Relaxed structures: amorphous Ti50La41Zr9 oxide

A learned potential made each cell by melting and quenching, and DFT then relaxed it at 0 K.

A cell of the glass, with its volume free (La14O63Ti18Zr3), relaxed in r2SCAN+rVV10:
98
Lattice="11.0201 0 0 0 11.0201 0 0 0 11.0201" pbc="T T T"
O 5.787 5.224 0.043
O 7.948 3.529 0.079
La 9.786 7.196 0.114
O 8.119 0.719 0.295
Ti 6.458 1.505 0.29
O 5.094 9.064 0.406
O 3.354 6.52 0.505
Ti 5.122 7.247 0.514
O 2.021 3.98 0.908
Ti 4.087 10.667 0.853
O 2.942 1.388 1.044
O 9.656 9.167 1.176
La 0.612 10.481 1.221
O 0.14 1.996 1.432
O 5.697 2.736 1.406
O 9.543 5.179 1.476
O 5.934 0.217 1.65
O 6.524 7.113 1.756
Ti 1.945 2.55 1.994
La 7.098 4.569 2.152
La 8.003 10.223 2.327
O 0.481 6.523 2.41
O 4.116 7.702 2.625
O 3.677 10.548 2.696
La 2.844 5.572 2.854
O 9.957 0.253 3.021
O 1.284 9.229 3.08
O 3.225 3.238 3.189
Ti 10.174 5.093 3.213
Ti 10.461 1.947 3.3
O 9.062 3.282 3.291
La 5 1.552 3.405
O 0.618 3.927 3.483
Ti 5.723 7.468 3.517
O 1.273 1.497 3.709
O 8.401 5.848 3.704
Ti 0.485 7.725 3.776
O 5.388 5.786 3.97
O 7.453 8.397 3.995
Zr 3.185 9.157 4.041
O 6.438 3.281 4.175
O 7.273 0.587 4.42
O 10.058 8.682 4.546
O 2.078 7.388 4.664
O 10.569 6.249 4.762
Ti 8.796 7.267 4.773
O 5.04 8.732 4.812
Zr 1.93 2.998 5.089
O 9.989 1.831 5.159
Zr 8.04 2.498 5.156
O 2.919 4.782 5.263
O 3.761 2.045 5.471
O 2.518 10.355 5.506
La 11.007 10.764 5.768
La 5.176 4.343 5.937
La 6.867 9.894 5.962
O 8.214 4.252 6.279
O 8.222 7.301 6.483
O 1.494 1.527 6.58
O 0.795 3.949 6.602
O 6.708 2.047 6.736
Ti 3.205 0.608 6.751
La 1.677 6.167 6.789
O 9.035 9.821 6.894
O 4.892 10.849 6.887
O 4.243 6.461 6.954
O 10.382 6.368 7.61
Ti 9.627 8.169 7.604
O 0.39 8.869 7.614
O 10.244 1.068 7.73
Ti 9.109 5.017 7.671
Ti 0.321 2.518 7.806
Ti 5.806 1.339 8.089
O 4.023 1.941 8.052
O 2.576 10.517 8.227
O 5.527 4.603 8.354
O 9.874 3.6 8.508
O 6.734 10.761 8.499
Ti 4.454 6.049 8.639
O 2.626 7.738 8.879
O 2.857 5.192 9.088
O 8.105 5.495 9.133
La 4.605 9.507 9.052
O 9.026 8.453 9.232
Ti 1.38 9.428 9.175
La 8.991 10.896 9.243
O 1.196 2.572 9.376
O 6.293 2.469 9.545
O 5.381 7.353 9.62
Ti 6.846 4.34 9.889
O 0.215 10.578 9.925
La 3.418 2.92 10.083
O 0.417 5.673 10.303
Ti 1.959 6.637 10.293
O 4.906 0.624 10.402
O 0.905 8.161 10.69
O 2.763 9.982 10.829
La 10.473 3.618 10.863

A cell of the glass, with its volume free (La16O66Ti18Zr3), relaxed in r2SCAN+rVV10:
103
Lattice="11.2606 0 0 0 11.2606 0 0 0 11.2606" pbc="T T T"
O 7.431 10.8 0.068
La 4.108 1.624 0.276
O 5.862 7.857 0.319
O 10.8 7.019 0.42
La 3.303 7.189 0.384
Ti 0.097 8.821 0.459
O 1.776 2.416 0.887
O 4.954 10.613 1.007
O 5.008 5.333 1.078
Ti 8.937 10.572 1.12
O 1.699 8.849 1.196
O 9.44 0.951 1.448
Ti 1.894 4.418 1.438
O 5.944 2.314 1.52
O 10.235 9.245 1.973
O 2.056 6.1 2.247
La 9.136 3.196 2.29
O 3.315 3.6 2.354
O 0.342 4.046 2.454
O 7.284 4.754 2.475
Zr 5.455 3.943 2.595
La 6.344 7.046 2.628
O 7.89 9.97 2.641
La 6.266 0.355 2.714
Ti 2.062 1.934 2.681
O 4.015 7.784 2.685
O 0.948 0.455 2.796
O 3.567 0.999 2.813
La 10.83 6.431 2.819
O 8.63 7.359 3.065
La 2.781 9.821 3.105
Ti 9.238 8.919 3.709
O 7.845 2.028 3.775
O 4.857 5.421 3.998
O 10.577 2.231 4.098
Zr 3.086 6.53 4.087
O 4.794 10.438 4.313
O 9.901 4.709 4.38
O 10.706 8.056 4.436
Ti 0.16 0.731 4.531
O 1.817 2.493 4.472
O 9.999 10.8 4.549
O 5.492 2.736 4.594
Ti 0.388 3.85 4.606
O 1.207 5.537 4.646
O 2.232 8.181 4.723
O 5.87 7.736 4.989
O 1.896 11.023 5.174
O 6.987 0.163 5.299
O 8.106 9.159 5.305
Ti 6.087 9.497 5.28
La 3.794 1.299 5.37
Ti 7.245 2.191 5.417
O 7.615 4.002 5.915
Ti 8.718 10.995 5.897
Ti 9.36 4.598 6.237
La 5.311 4.824 6.192
La 0.643 7.332 6.327
O 11.174 3.734 6.372
O 3.304 6.212 6.373
O 0.172 0.987 6.497
O 8.744 1.516 6.463
O 9.449 6.29 6.648
O 3.646 3.252 7.043
O 0.028 9.522 6.978
O 5.73 9.556 6.98
Ti 1.467 10.713 6.987
O 5.956 1.892 7.318
La 7.789 7.915 7.502
O 3.106 0.706 7.645
O 8.726 10.295 7.62
Ti 10.657 2.169 7.748
O 2.605 9.435 7.681
O 6.192 6.261 7.929
La 4.276 7.851 7.851
O 9.399 3.619 8.019
Ti 4.406 2.041 8.257
O 0.422 6.112 8.585
La 2.252 4.583 8.719
Zr 10.488 9.998 8.848
O 0.989 11.057 8.843
O 0.664 2.682 8.9
La 7.299 0.46 8.955
O 9.822 0.962 8.997
O 9.52 8.142 8.973
O 6.678 9.402 9.328
Ti 3.064 10.698 9.316
O 4.781 0.506 9.513
O 3.868 6.206 9.495
O 4.265 3.234 9.661
Ti 8.992 3.906 9.824
Ti 10.549 6.848 9.774
O 0.493 8.516 9.891
O 7.32 3.309 9.975
O 8.948 5.721 9.963
O 3.967 9.194 10.017
La 5.925 5.242 10.184
O 2.427 0.15 10.811
La 0.139 1.321 10.888
Ti 5.757 9.521 10.91
O 1.961 5.033 11.038
O 10.3 10.327 10.95
O 9.97 3.274 11.203

A cell of the glass, with its volume free (La14O65Ti18Zr4), relaxed in r2SCAN+rVV10:
101
Lattice="11.0874 0 0 0 11.0874 0 0 0 11.0874" pbc="T T T"
O 0.371 2.01 0.122
O 3.662 10.201 0.263
O 8.419 8.091 0.43
O 8.241 2.704 0.479
O 5.898 0.588 0.78
O 2.811 5.267 0.838
O 9.082 5.287 1.045
Ti 9.861 6.933 1.007
O 5.36 4.276 1.074
O 3.754 7.631 1.258
Zr 7.766 0.808 1.393
O 3.454 1.787 1.406
Ti 4.907 6.056 1.35
O 0.603 6.544 1.566
La 1.695 8.933 1.561
Ti 4.247 0.196 1.73
O 6.329 7.143 1.711
O 9.906 0.581 1.774
O 10.423 8.835 1.938
Ti 8.992 3.793 2.08
La 1.189 1.812 2.407
Ti 7.543 8.192 2.415
O 7.957 10.085 2.524
O 10.661 3.487 2.569
O 3.014 10.289 2.829
O 7.625 2.336 2.852
O 8.896 7.07 2.882
La 4.811 3.156 3.037
Ti 9.925 10.141 2.973
O 4.603 5.65 3.159
La 2.168 5.707 3.31
O 5.081 0.63 3.371
O 2.405 3.423 3.549
O 8.712 4.644 3.743
O 0.439 10.92 3.665
O 1.491 8.306 3.998
O 6.974 7.8 4.239
O 4.321 8.159 4.204
O 9.632 1.514 4.447
Ti 8.07 6.229 4.481
Ti 3.012 9.306 4.479
Ti 7.836 1.91 4.724
O 9.757 9.361 4.773
O 5.872 2.381 4.995
Ti 5.071 6.537 4.957
O 6.539 5.362 5.142
O 0.666 5.993 5.083
O 7.17 0.218 5.166
Ti 5.288 0.493 5.326
La 10.524 3.777 5.257
O 3.401 10.973 5.292
O 3.64 5.607 5.498
Zr 0.084 7.902 5.523
Zr 10.74 0.199 5.613
O 9.126 6.832 5.862
O 8.27 3.109 6.022
O 2.783 8.283 6.343
La 7.628 9.15 6.309
O 5.431 9.855 6.327
O 0.62 1.79 6.411
O 0.751 9.871 6.564
O 5.577 7.258 6.737
O 9.16 11.038 6.854
O 4.884 1.283 7.072
La 6.091 3.397 7.081
Ti 4.262 8.692 7.228
La 2.595 0.686 7.309
O 0.015 4.55 7.323
La 2.212 5.856 7.32
O 0.291 7.349 7.471
O 4.52 4.878 8.166
La 9.423 6.035 8.375
O 7.196 10.312 8.504
Ti 8.818 0.194 8.613
O 4.05 7.427 8.621
O 3.653 9.926 8.588
O 8.175 1.927 8.678
O 7.15 4.902 8.7
Ti 5.688 6.247 8.664
O 7.344 7.478 8.738
La 0.32 2.897 8.928
La 0.572 9.151 8.929
O 9.372 9.175 8.922
O 2.664 2.184 8.993
O 10.685 0.51 9.072
La 5.411 0.365 9.493
O 5.912 2.712 9.608
O 9.458 4.082 9.584
O 1.676 4.927 9.554
Ti 7.805 3.323 9.847
Ti 7.755 8.82 9.888
La 3.853 3.715 10.317
O 5.228 6.367 10.447
O 10.638 6.804 10.376
O 2.048 7.74 10.355
O 6.017 9.205 10.448
Zr 4.171 8.378 10.503
O 8.582 0.049 10.684
Ti 1.44 6.113 10.936
Ti 10.541 0.483 11.014
O 0.641 10.257 11.081

A cell of the glass, with its volume free (La14O63Ti18Zr3), relaxed in r2SCAN+rVV10:
98
Lattice="10.9375 0 0 0 10.9375 0 0 0 10.9375" pbc="T T T"
O 10.565 1.981 0.256
O 3.698 9.139 0.439
O 1.369 4.66 0.584
O 9.662 4.407 0.75
O 1.217 10.79 0.661
La 3.883 4.153 0.934
O 5.119 1.778 1.043
Ti 7.865 4.146 1.083
Ti 0.912 8.983 1.146
O 7.423 6.018 1.199
O 2.387 2.281 1.341
Ti 8.9 7.535 1.263
O 7.372 8.806 1.327
O 10.102 9.14 1.48
O 1.407 7.106 1.555
O 4.823 6.509 1.778
La 9.396 0.575 2.002
O 5.995 4.048 2.116
La 3.417 0.236 2.156
Ti 6.175 2.031 2.532
O 8.106 2.85 2.53
O 7.059 0.384 2.559
O 9.58 6.587 2.635
O 1.848 9.403 2.744
La 0.461 5.081 2.75
Ti 6.193 5.915 2.815
O 2.908 4.991 2.986
Ti 6.833 9.409 3.025
La 3.335 7.641 3.284
O 4.959 9.6 3.305
O 10.527 2.751 3.391
O 6.849 7.478 3.516
O 4.883 1.706 3.666
O 10.695 0.157 4.005
O 8.326 9.54 4.043
Ti 8.961 3.573 4.22
O 2.273 0.822 4.264
O 7.44 4.906 4.322
O 4.988 5.774 4.344
O 0.174 7.956 4.413
Ti 0.846 1.912 4.593
Ti 0.851 9.552 4.602
Ti 3.233 4.732 4.772
O 1.694 3.701 4.932
O 10.04 4.916 4.867
La 8.88 7.198 4.944
O 2.618 9.154 5.227
O 2.647 6.364 5.332
O 8.421 2.482 5.465
La 4.352 0.18 5.556
O 6.667 0.644 5.653
Ti 6.19 5.089 5.677
O 4.635 3.796 5.801
La 9.058 0.025 5.853
O 0.07 1.772 6.189
O 4.899 9.041 6.375
O 0.187 9.828 6.368
O 6.724 6.612 6.489
Ti 6.877 2.098 6.705
O 2.806 1.849 6.835
Zr 2.941 7.931 6.842
O 8.233 8.992 6.872
La 0.522 5.063 6.97
O 6.836 4.015 7.087
O 9.518 6.347 7.297
O 5.245 1.737 7.529
Ti 3.855 3.096 7.476
O 2.988 4.787 7.546
O 1.227 7.244 7.525
Zr 6.424 8.417 7.495
La 1.249 0.505 7.797
O 7.815 1.404 8.063
O 4.457 7.145 8.091
O 2.67 9.548 8.154
La 10.183 8.273 8.487
La 7.938 5.354 8.799
O 10.184 10.899 8.833
Ti 4.149 5.519 8.944
O 9.705 3.54 8.958
O 7.288 7.644 9.142
O 5.36 9.83 9.237
O 4.282 3.478 9.307
O 1.262 2.645 9.441
O 0.4 5.549 9.419
Zr 9.239 1.527 9.562
Ti 3.595 9.886 9.718
La 5.885 1.405 9.838
O 5.704 5.551 9.833
O 3.162 0.684 9.987
Ti 0.002 3.938 10.329
O 1.089 8.288 10.283
O 3.205 6.169 10.367
O 7.381 3.403 10.502
O 9.517 7.123 10.618
Ti 1.424 6.488 10.678
O 8.022 0.753 10.844
Ti 1.514 1.547 10.935
La 5.735 7.747 10.867

A cell of the glass, with its volume free (La16O66Ti18Zr3), relaxed in r2SCAN+rVV10:
103
Lattice="11.2096 0 0 0 11.2096 0 0 0 11.2096" pbc="T T T"
O 3.147 2.619 0.033
O 0.207 1.451 0.091
O 0.415 6.785 0.067
O 2.93 11.16 0.212
La 6.565 10.106 0.547
Ti 4.18 3.989 0.647
O 8.095 8.299 0.648
Ti 1.153 0.107 0.837
O 5.272 1.161 0.831
O 7.833 3.069 1.102
O 2.902 5.149 1.262
La 10.606 8.384 1.299
O 2.32 8.758 1.271
La 1.085 3.439 1.562
O 6.9 6.102 1.625
Zr 8.728 4.893 1.822
Ti 3.864 0.797 2.019
O 5.21 3.751 2.053
O 2.057 1.321 2.202
Ti 7.594 7.677 2.321
O 0.547 10.38 2.342
O 7.198 0.317 2.396
O 6.148 8.76 2.503
Zr 6.69 2.351 2.583
O 9.392 6.727 2.573
O 3.958 10.355 2.59
O 10.375 4.04 2.658
O 8.834 9.347 3.011
Ti 2.233 9.355 3.032
O 9.971 1.029 3.285
O 7.607 4.296 3.521
La 3.784 5.917 3.504
O 4.792 1.562 3.576
Ti 8.465 11.073 3.623
O 2.565 3.852 3.726
O 0.826 8.163 3.791
O 3.314 8.207 4.096
Ti 0.193 0.173 4.159
O 7.722 1.904 4.299
O 7.442 7.205 4.301
O 1.995 10.696 4.418
Ti 3.926 2.976 4.49
O 5.162 4.254 4.561
La 5.539 9.187 4.7
La 9.804 3.163 4.78
Ti 6.989 5.461 4.839
La 9.692 7.833 4.881
O 10.311 10.268 5.013
O 7.462 10.689 5.162
O 5.297 6.771 5.304
Ti 1.832 7.838 5.436
O 0.271 1.433 5.49
O 8.726 5.367 5.653
O 2.493 6.099 5.67
La 6.38 1.442 6.128
O 3.945 2.374 6.211
O 0.301 7.182 6.305
O 0.187 4.153 6.546
O 6.395 4.951 6.635
La 2.431 0.245 6.679
O 2.213 9.023 6.72
O 4.829 10.869 6.748
O 8.373 2.716 6.906
Ti 1.221 5.487 7.005
O 6.126 8.7 7.014
O 9.21 8.841 6.974
La 9.54 0.115 7.064
Ti 5.866 6.867 7.108
Zr 8.33 4.65 7.613
O 0.502 11.11 7.92
O 7.11 0.201 8.064
La 4.622 3.978 8.103
O 7.583 6.724 8.078
O 2.387 4.514 8.185
Ti 5.817 10.17 8.215
O 4.702 6.469 8.345
La 0.443 8.774 8.47
Ti 8.461 8.42 8.561
O 0.732 6.34 8.665
O 2.736 1.494 8.828
O 9.922 4.488 8.807
La 0.58 2.823 8.872
O 7.024 4.295 9.137
O 9.476 10.051 9.115
O 9.732 1.553 9.156
O 5.34 2.06 9.32
O 9.694 7.461 9.477
O 6.892 9.002 9.452
O 2.472 8.508 9.682
O 4.676 10.55 9.757
Ti 3.932 1.2 10.1
La 7.601 2.286 10.076
Ti 10.546 5.765 10.104
La 2.523 6.179 10.202
Ti 10.02 0.139 10.305
O 4.737 4.943 10.451
La 6.65 6.502 10.469
O 0.633 4.322 10.608
O 0.194 10.103 10.934
Ti 3.433 9.244 10.954
O 9.018 5.441 11.123
O 8.517 0.266 11.199
O 4.774 8.115 11.191

A cell of the glass, with its volume free (La14O63Ti18Zr3), relaxed in r2SCAN+rVV10:
98
Lattice="10.9769 0 0 0 10.9769 0 0 0 10.9769" pbc="T T T"
O 6.949 2.082 0.01
O 9.947 7.085 0.012
O 0.579 1.896 0.084
La 3.82 5.972 0.186
La 9.373 0.996 0.708
Ti 3.16 2.734 0.682
La 0.667 8.609 0.701
Ti 3.726 10.323 0.751
Zr 6.685 9.059 0.999
O 4.499 3.814 1.215
O 7.004 4.632 1.175
O 3.916 1.052 1.324
O 0.117 4.837 1.31
O 2.345 7.133 1.493
O 7.524 10.746 1.805
La 8.968 6.026 1.852
O 4.914 9.521 2.013
O 2.336 9.835 2.036
O 10.559 10.368 2.004
O 2.104 2.723 2.117
O 7.715 8.019 2.29
O 4.821 6.238 2.439
Ti 5.754 4.745 2.536
La 5.842 1.018 2.835
O 10.234 2.268 2.915
O 10.514 7.593 3.05
La 1.376 0.618 3.122
La 3.353 8.058 3.305
La 1.067 4.312 3.376
O 5.54 3.276 3.689
O 7.164 5.371 3.709
La 9.109 9.554 3.701
O 9.911 5.174 3.928
O 7.906 0.887 4.425
O 3.539 1.726 4.542
Ti 9.717 1.897 4.555
O 3.181 4.47 4.589
O 1.639 6.489 4.596
O 10.581 0.343 4.715
Ti 10.692 6.923 4.783
O 5.405 10.739 4.779
Ti 8.365 5.14 5
O 2.364 10.111 4.975
Ti 4.511 3.167 5.225
O 8.708 7.016 5.175
O 8.51 3.245 5.306
O 4.293 7.156 5.422
O 0.227 3.018 5.482
O 10.832 8.607 5.49
Ti 3.055 5.879 5.793
Ti 6.878 0.275 5.917
O 7.772 9.667 5.948
Zr 3.792 0.352 6.051
O 5.979 2.339 6.167
La 6.651 7.563 6.193
O 10.756 5.669 6.412
Ti 1.271 9.451 6.374
O 4.599 4.691 6.481
O 7.292 5.022 6.641
Ti 0.152 3.992 7.044
O 2.102 7.772 6.963
Ti 7.903 2.923 7.063
O 3.469 2.213 7.159
O 0.144 10.48 7.326
O 5.33 10.911 7.304
O 7.893 1.064 7.417
O 2.148 5.014 7.388
O 2.699 10.355 7.514
O 9.528 3.339 7.711
Ti 5.755 4.811 7.859
O 8.417 7.377 8.089
Ti 1.29 6.684 8.242
O 6.348 8.773 8.188
La 9.073 9.7 8.182
O 5.502 6.514 8.275
O 1.075 2.938 8.49
Ti 2.934 3.356 8.5
O 6.944 3.427 8.686
O 10.89 7.845 8.67
La 4.039 8.85 8.715
La 5.551 1.373 9.145
O 4.549 4.112 9.126
O 10.964 5.283 9.053
La 1.199 0.562 9.151
Ti 9.59 6.527 9.33
Ti 6.912 7.496 9.42
O 2.493 7.045 9.497
O 3.296 1.875 9.799
O 7.847 5.755 9.91
O 10.175 10.643 10.004
O 7.859 8.832 10.324
O 2.487 9.827 10.392
O 5.138 10.338 10.449
O 2.364 4.124 10.541
Zr 0.312 3.825 10.627
Ti 7.517 3.763 10.554
O 5.555 7.619 10.741
O 9.231 3.424 10.785
